Relaxed structures: R-3m RbErO2(0001) on Pbam Pb3O4(110)

4 cells of RbErO2(0001) on 1 of Pb3O4(110), with [11-20] along [001]; the film is strained by +1.2% and +0.4% in the plane and −0.5% along its normal. The learned potential PET-MAD placed the film on the substrate, for up to three pairs of terminations. DFT then relaxed up to 6 Å on each side of the interface, with the rest of the substrate held and the rest of the film rigid, and the same atoms of each slab alone.

The interface (12 Er, 56 O, 24 Pb and 12 Rb atoms), relaxed in r2SCAN+rVV10:
104
Lattice="3.439 0 0 0 12.0012 0 0 0 56" pbc="T T F"
O 3.436 10.559 7.23
Pb 1.721 3.037 7.366
Pb 1.718 9.082 7.447
O 1.721 5.42 7.724
O 1.72 1.005 8.695
O 0.003 3.388 8.824
Pb 0.001 5.602 9.064
Pb 3.438 11.629 9.055
O 0 7.763 9.336
O 1.717 10.24 9.482
O 1.72 5.706 10.516
Pb 1.72 2.165 10.844
Pb 1.719 8.104 10.891
O 0.001 0.591 10.991
O 0 6.723 12.79
Pb 1.72 11.207 12.908
Pb 1.72 5.146 12.995
O 1.72 1.618 13.289
O 1.72 9.086 14.3
O 0 11.577 14.454
Pb 0 1.723 14.707
Pb 0 7.724 14.707
O 0 3.872 14.959
O 1.72 6.362 15.113
O 1.72 1.829 16.124
Pb 1.72 10.302 16.418
Pb 1.72 4.242 16.505
O 0 8.726 16.624
O 0 2.861 18.396
Pb 1.72 7.345 18.515
Pb 1.72 1.284 18.601
O 1.72 9.757 18.896
O 1.72 5.224 19.906
O 0 7.715 20.061
Pb 0 3.862 20.313
Pb 0 9.863 20.313
O 0 0.009 20.566
O 1.72 2.5 20.72
O 1.72 9.968 21.731
Pb 1.72 6.44 22.025
Pb 1.72 0.38 22.112
O 0 4.864 22.23
O 3.424 10.967 24.026
Pb 1.763 3.483 24.098
Pb 1.698 9.417 24.164
O 1.765 5.86 24.507
O 1.685 1.343 25.539
O 0.04 3.792 25.68
Pb 0.063 5.962 25.934
Pb 3.407 11.954 25.949
O 0.07 8.159 26.218
O 1.702 10.595 26.386
O 1.808 6.115 27.332
Pb 1.66 2.519 27.542
Pb 1.798 8.501 27.667
O 3.375 1.029 27.799
Rb 0.658 5.376 29.858
Rb 0.914 11.398 29.863
O 2.504 4.3 31.739
O 2.56 10.306 31.742
O 0.824 1.196 31.828
O 0.812 7.197 31.807
Er 0.806 3.224 32.787
Er 0.826 9.226 32.781
Er 2.547 0.251 32.916
Er 2.523 6.253 32.909
O 2.529 2.271 33.973
O 0.806 5.222 34.011
O 2.543 8.268 33.965
O 0.827 11.217 34.019
Rb 0.818 1.237 36.071
Rb 2.537 4.237 36.071
Rb 0.818 7.238 36.071
Rb 2.537 10.238 36.071
O 2.536 0.238 38.169
O 0.817 3.239 38.169
O 2.536 6.239 38.169
O 0.817 9.239 38.169
Er 2.536 2.237 39.289
Er 0.817 5.237 39.289
Er 2.536 8.238 39.289
Er 0.817 11.238 39.289
O 0.817 1.236 40.409
O 2.537 4.236 40.409
O 0.817 7.236 40.409
O 2.537 10.236 40.409
Rb 2.537 0.237 42.507
Rb 0.818 3.237 42.507
Rb 2.537 6.238 42.507
Rb 0.818 9.238 42.507
O 2.532 2.191 44.607
O 0.812 5.26 44.555
O 2.532 8.191 44.607
O 0.812 11.261 44.555
Er 2.533 4.215 45.681
Er 2.533 10.215 45.681
Er 0.813 1.241 45.83
Er 0.813 7.242 45.83
O 0.815 3.279 46.82
O 0.815 9.28 46.82
O 2.534 0.153 46.925
O 2.534 6.153 46.925
Rb 0.815 5.08 48.763
Rb 0.815 11.081 48.763

The strained slab of R-3m RbErO2(0001) alone (12 Er, 24 O and 12 Rb atoms), relaxed in r2SCAN+rVV10:
48
Lattice="3.439 0 0 0 12.0012 0 0 0 32" pbc="T T F"
Rb 0.832 5.367 6.638
Rb 0.832 11.367 6.638
O 2.551 4.307 8.403
O 2.551 10.308 8.403
O 0.832 1.175 8.514
O 0.832 7.175 8.514
Er 0.831 3.208 9.494
Er 0.831 9.208 9.494
Er 2.551 0.242 9.635
Er 2.551 6.243 9.635
O 2.551 2.266 10.66
O 0.832 5.196 10.714
O 2.551 8.267 10.66
O 0.832 11.196 10.714
Rb 0.833 1.223 12.784
Rb 2.552 4.223 12.784
Rb 0.833 7.223 12.784
Rb 2.552 10.224 12.784
O 2.551 0.224 14.882
O 0.832 3.224 14.882
O 2.551 6.224 14.882
O 0.832 9.225 14.882
Er 2.551 2.223 16.002
Er 0.832 5.223 16.002
Er 2.551 8.223 16.002
Er 0.832 11.224 16.002
O 0.832 1.221 17.122
O 2.552 4.221 17.122
O 0.832 7.222 17.122
O 2.552 10.222 17.122
Rb 2.552 0.223 19.22
Rb 0.833 3.223 19.22
Rb 2.552 6.223 19.22
Rb 0.833 9.224 19.22
O 2.547 2.177 21.32
O 0.827 5.246 21.268
O 2.547 8.177 21.32
O 0.827 11.246 21.268
Er 2.548 4.2 22.394
Er 2.548 10.201 22.394
Er 0.828 1.227 22.543
Er 0.828 7.227 22.543
O 0.83 3.265 23.533
O 0.83 9.265 23.533
O 2.549 0.138 23.638
O 2.549 6.139 23.638
Rb 0.83 5.066 25.476
Rb 0.83 11.066 25.476
